Relaxed structures: amorphous Co55B34Fe11

A learned potential made each cell by melting and quenching, and DFT then relaxed it at 0 K.

A cell of the glass, with its volume free (B34Co54Fe11), relaxed in r2SCAN:
99
Lattice="9.6258 0 0 0 9.6258 0 0 0 9.6258" pbc="T T T"
Co 1.617 5.602 0.019
Co 5.839 8.892 0
Co 8.538 4.982 0.112
Fe 3.909 7.034 0.192
Co 3.978 2.319 0.428
Co 1.518 2.633 0.372
B 1.529 0.656 0.632
B 5.518 3.503 0.622
Co 7.966 0.549 0.732
Co 3.581 4.619 0.821
Co 7.72 7.254 0.752
Co 3.454 9.553 0.804
Co 6.161 5.319 0.915
B 5.74 7.331 1.375
Fe 0.035 8.654 1.45
Co 0.059 6.246 1.701
Fe 7.382 2.888 1.82
Fe 0.155 3.734 1.761
Co 5.647 0.678 1.857
B 4.355 8.2 1.94
B 7.273 8.808 1.943
B 7.925 5.176 1.979
B 1.979 0.102 2.238
B 4.838 4.029 2.194
Co 2.338 7.649 2.171
Co 0.368 1.311 2.268
Co 2.815 2.403 2.481
B 6.776 6.487 2.546
Co 4.354 6.135 2.622
Fe 1.865 5.148 2.706
Co 5.286 2.365 3.306
B 0.775 7.045 3.305
Co 3.67 9.519 3.303
Fe 7.659 0.712 3.357
B 8.862 2.495 3.419
Co 6.35 4.657 3.35
Co 8.356 7.757 3.373
Co 5.873 8.141 3.352
Co 8.772 4.457 3.674
B 1.955 1.06 3.88
Co 0.998 8.896 3.937
B 5.51 0.375 3.954
Fe 3.644 4.192 4
B 7.107 2.999 4.159
B 7.281 6.309 4.213
B 4.052 7.699 4.183
B 0.018 1.105 4.338
Co 1.179 2.997 4.302
Co 2.401 6.581 4.6
B 8.888 8.954 4.9
B 7.036 9.174 4.906
Co 3.532 1.808 5.004
Co 5.248 6.098 4.968
Co 0.014 6.286 4.994
B 1.694 4.778 5.149
Co 6.209 1.405 5.394
Co 8.594 2.612 5.406
Co 5.41 3.626 5.497
Co 2.918 8.88 5.55
B 0.041 4.278 5.643
Co 7.489 4.959 5.637
Co 5.369 8.459 5.752
Co 1.244 0.881 5.935
B 3.801 7.135 5.926
Co 7.639 7.541 5.87
B 4.443 0.477 6.142
Co 3.473 4.88 6.349
Co 8.335 0.513 6.406
B 2.477 2.434 6.549
Co 0.312 8.184 6.612
B 5.863 5.092 6.728
B 8.866 6.256 6.884
Co 1.081 5.256 7.112
Fe 4.465 2.219 7.294
Co 0.649 2.653 7.325
Co 6.97 2.74 7.268
B 1.967 9.115 7.33
Co 2.43 7.079 7.389
Co 6.117 0.376 7.485
Co 8.618 4.245 7.542
Co 4.814 6.548 7.514
B 6.159 7.971 7.633
Co 3.997 8.906 7.807
Co 7.165 6.064 7.981
B 7.803 1.015 8.346
Fe 2.614 3.634 8.261
Co 7.968 8.556 8.288
Co 2.512 1.118 8.392
Co 5.056 4.244 8.379
Fe 0.241 0.386 8.502
B 3.332 5.537 8.473
Co 9.572 6.92 8.715
B 0.545 4.048 8.883
B 4.6 0.771 8.984
B 6.99 3.838 9.163
B 5.946 6.956 9.219
Co 6.235 1.904 9.344
Co 8.701 2.555 9.331
Fe 1.762 8.299 9.322

A cell of the glass, with its volume free (B34Co56Fe11), relaxed in r2SCAN:
101
Lattice="9.6822 0 0 0 9.6822 0 0 0 9.6822" pbc="T T T"
B 8.627 9.056 0.111
Co 4.466 1.372 0.209
Co 1.045 9.422 0.222
Co 6.887 2.161 0.271
Fe 3.445 8.63 0.521
Fe 6.258 9.542 0.625
Co 3.456 5.724 0.738
B 9.022 7.271 0.675
Co 1.385 7.034 0.942
Fe 1.048 2.189 0.995
Fe 7.287 5.732 1.081
Co 5.297 3.708 1.229
Co 1.245 4.534 1.383
Co 8.722 0.935 1.578
Co 8.548 3.614 1.581
Fe 5.441 7.298 1.577
B 2.552 0.577 1.724
B 5.568 1.622 1.903
Co 7.699 8.214 1.874
B 3.208 4.197 1.977
B 3.448 7.244 2.046
B 7.168 2.288 2.242
Co 3.615 2.274 2.447
Co 9.217 6.086 2.405
Co 0.156 8.59 2.444
Co 4.583 9.615 2.471
B 0.328 3.228 2.849
Co 4.874 5.369 2.78
Co 2.29 5.995 3.039
B 7.14 6.611 3.008
Co 2.318 8.577 2.973
Co 1.133 1.313 3.208
Co 7.193 4.582 3.225
Co 6.885 0.405 3.337
B 6.221 8.18 3.299
B 3.038 0.672 3.533
Co 5.799 2.644 3.634
B 8.943 0.327 3.675
Co 2.078 3.746 3.653
Co 8.404 2.278 3.818
Co 4.357 7.577 3.807
B 4.085 3.515 4.089
B 8.274 5.988 4.318
Co 0.606 6.993 4.312
Co 8.101 8.086 4.356
Co 9.515 4.379 4.484
B 5.538 4.484 4.554
Co 6.251 6.407 4.805
B 2.647 7.163 4.811
Co 0.693 9.246 4.93
Co 3.813 5.37 4.954
B 6.145 8.512 5.036
Co 5.208 0.636 5.08
Co 2.955 2.01 5.054
B 6.793 2.111 5.342
Fe 3.106 9.221 5.29
B 1.485 3.494 5.531
Co 0.53 1.838 5.65
Co 8.01 0.495 5.73
Fe 7.357 4.4 5.657
Co 1.604 5.422 5.717
B 8.477 2.684 5.804
Co 5.085 3.069 5.932
Co 4.61 7.608 6.15
Co 9.03 6.236 6.211
B 9.222 8.217 6.181
B 1.989 0.776 6.479
Fe 1.706 7.597 6.678
Co 7.236 7.89 6.698
B 6.125 1.114 6.756
B 3.203 5.867 6.843
Co 5.182 5.288 6.912
Fe 2.883 3.731 7.07
Co 0.012 3.924 7.056
Fe 3.911 1.557 7.345
B 9.061 1.754 7.398
Co 7.243 2.744 7.424
Co 0.306 9.606 7.35
Co 7.506 5.468 7.838
B 5.799 7.068 7.813
Co 5.24 9.17 7.919
Co 2.73 9.394 8.013
Co 7.613 0.32 8.19
Co 1.405 1.918 8.17
Co 3.711 7.092 8.3
Fe 1.704 5.632 8.445
Co 9.543 7.511 8.414
B 5.86 1.377 8.453
Co 5.202 3.404 8.471
B 3.772 5.02 8.479
B 1.864 7.786 8.828
B 1.063 3.768 9.028
Co 8.97 2.907 9.093
B 9.295 0.954 9.168
Co 7.213 7.623 9.169
B 7.156 4.039 9.33
Co 5.551 5.651 9.307
B 5.203 7.767 9.375
Co 9.225 5.306 9.486
B 2.577 1.092 9.619
Co 3.004 3.39 9.631

A cell of the glass, with its volume free (B34Co54Fe11), relaxed in r2SCAN:
99
Lattice="9.6001 0 0 0 9.6001 0 0 0 9.6001" pbc="T T T"
B 1.525 0.28 0.218
Co 0.387 8.188 0.229
Fe 0.214 5.771 0.29
Co 3.531 0.892 0.629
Co 9.199 1.064 0.718
B 7.932 2.705 0.706
B 4.997 2.258 0.796
Co 6.625 1.06 0.952
Co 4.917 4.323 1.11
B 3.742 7.939 1.11
Co 0.189 3.557 1.227
Co 7.635 4.698 1.325
Co 7.932 7.16 1.404
Co 2.087 6.66 1.512
B 6.599 8.638 1.488
B 1.56 1.256 1.64
B 6.421 3.018 1.615
B 8.359 9.101 1.706
Co 2.782 2.927 1.778
Fe 5.395 6.653 1.763
Co 2.162 8.938 1.911
B 0.228 7.948 2.165
Co 4.804 9.243 2.192
Co 9.591 5.919 2.64
Co 8.131 2.25 2.698
B 0.68 2.266 2.744
Co 5.005 2.041 2.791
Fe 3.678 5.1 2.835
Co 0.105 0.283 3.042
B 7.399 5.967 2.99
Co 7.045 0.218 3.158
Co 6.283 4.198 3.296
B 1.888 6.041 3.4
Co 3.671 7.476 3.422
Fe 1.522 4.054 3.515
Fe 2.662 1.083 3.604
Co 6.173 7.726 3.63
B 3.559 3.258 3.678
Fe 8.656 4.157 3.845
B 5.276 5.954 3.843
Fe 8.509 7.839 3.807
Co 1.365 7.872 3.888
Co 4.925 0.121 4.516
B 8.351 0.838 4.556
Co 0.324 2.097 4.723
B 4.459 2.204 4.744
Co 6.603 2.049 4.823
Co 7.161 5.898 5.039
Co 4.717 4.412 5.071
Co 0.22 5.986 5.072
Co 2.681 5.733 5.186
B 6.742 3.926 5.327
B 0.819 3.999 5.442
Co 2.852 8.808 5.414
Co 7.079 9.068 5.516
Co 2.692 3.02 5.606
Co 0.186 9.211 5.562
Co 4.901 6.941 5.652
B 3.609 1.093 5.769
B 8.471 7.504 5.834
B 1.71 0.965 5.882
Co 8.515 3.982 6.228
B 6.09 1.03 6.502
B 8.51 5.94 6.632
Co 8.207 1.298 6.652
Co 4.942 2.677 6.775
Co 0.811 2.554 6.973
B 6.989 2.872 7.004
B 1.733 8.877 7.034
Co 4.797 8.891 7.026
Fe 6.168 4.968 7.07
Co 2.833 7.11 7.128
B 8.407 8.869 7.093
Co 1.134 5.154 7.189
Co 3.677 4.894 7.261
Co 7.057 7.313 7.369
Co 0.194 7.373 7.502
Co 2.873 1.06 7.579
B 6.777 9.437 7.568
B 2.351 3.461 7.755
B 4.956 6.827 7.78
Fe 0.363 0.35 8.074
Co 8.286 5.057 8.38
Fe 5.239 1.025 8.547
Co 8.696 2.773 8.485
B 0.63 3.96 8.685
B 7.575 1.232 8.765
B 4.914 4.709 8.769
Co 3.865 2.985 8.932
B 1.856 6.665 8.893
Co 6.371 3.232 9.01
B 8.245 6.962 9.049
Co 2.708 8.558 8.954
Co 7.755 8.889 9.225
Fe 1.56 2.245 9.316
Co 6.347 6.008 9.31
Co 3.878 6.387 9.4
Co 5.351 8.357 9.413
Co 2.29 4.68 9.549

A cell of the glass, with its volume free (B34Co56Fe11), relaxed in r2SCAN:
101
Lattice="9.7148 0 0 0 9.7148 0 0 0 9.7148" pbc="T T T"
Co 5.637 3.309 0.022
Co 7.899 4.491 0.056
B 7.67 0.543 0.167
Fe 9.213 6.645 0.238
Co 5.419 8.186 0.214
Fe 1.488 1.144 0.616
Co 3.689 1.954 0.581
Fe 1.557 5.464 0.565
Co 3.846 4.728 0.904
Co 1.659 7.896 1.044
B 9.144 1.306 1.066
B 4.544 0.133 1.295
Co 7.49 2.346 1.301
B 2.058 3.246 1.297
Co 8.971 9.008 1.301
B 5.133 6.403 1.448
Co 7.155 7.164 1.479
B 5.499 1.794 1.61
B 3.362 6.546 1.742
Co 6.566 0.037 1.831
Fe 6.328 4.564 1.93
Co 8.956 5.171 2.119
B 0.755 6.565 2.342
B 0.563 0.558 2.4
Co 0.087 2.709 2.473
Co 4.219 3.245 2.535
B 8.848 7.216 2.466
Co 2.562 9.463 2.517
Co 1.845 4.643 2.735
Fe 4.911 8.125 2.67
Co 2.311 2.064 2.948
B 7.942 3.454 2.888
B 6.338 6.476 3.102
Co 4.555 0.839 3.247
Fe 8.285 0.827 3.291
Co 4.512 5.653 3.3
Co 2.429 7.159 3.332
Co 6.335 2.37 3.497
Co 0.257 8.507 3.546
Co 7.445 8.301 3.6
B 9.118 4.26 3.89
B 5.244 3.921 4.12
Co 7.047 4.87 4.245
Co 0.265 5.979 4.235
B 5.762 9.317 4.33
Fe 0.801 1.109 4.545
B 1.959 9.039 4.509
B 2.962 0.858 4.606
Co 8.485 2.607 4.772
Co 1.072 3.49 4.787
Co 3.819 8.659 4.753
Co 3.753 2.781 4.916
Co 2.653 5.202 4.876
B 3.855 6.701 4.879
Co 5.805 7.132 4.949
B 8.628 9.093 5.048
Co 8.23 7.029 5.52
B 0.619 9.124 5.605
Fe 1.588 7.3 5.677
Co 4.817 0.804 5.788
Co 4.955 4.94 5.823
B 2.07 1.965 5.918
Fe 6.406 2.832 5.901
Co 8.755 4.65 6.074
B 1.061 5.182 6.078
B 6.89 5.674 6.112
Co 6.866 9.056 6.112
Co 8.547 1.011 6.337
B 4.831 8.566 6.485
Fe 2.663 3.892 6.785
B 0.069 6.458 6.787
B 0.856 0.675 6.873
Co 3.525 6.663 6.909
Co 2.673 9.098 6.899
Co 0.416 2.734 7.088
B 6.181 1.033 7.206
Co 9.321 8.448 7.15
Co 5.911 7.008 7.44
Co 6.626 4.404 7.64
B 4.431 0.33 7.738
Co 4.691 2.508 7.685
Fe 2.546 1.494 7.939
B 8.61 3.884 7.942
Co 8.119 6.184 7.906
B 7.483 0.291 8.004
Co 0.583 4.973 8.069
B 4.295 8.212 8.106
Co 4.403 4.792 8.213
B 2.527 5.498 8.318
Co 7.456 2.302 8.419
Co 1.556 7.339 8.357
B 1.397 9.426 8.476
Co 9.373 0.694 8.748
Co 7.637 8.281 8.988
Co 2.305 3.49 9.058
B 0.097 8.477 9.223
Co 5.696 0.779 9.309
Co 3.63 6.806 9.432
Co 3.289 9.356 9.415
Co 6.069 5.877 9.471
Co 0.027 3.039 9.684
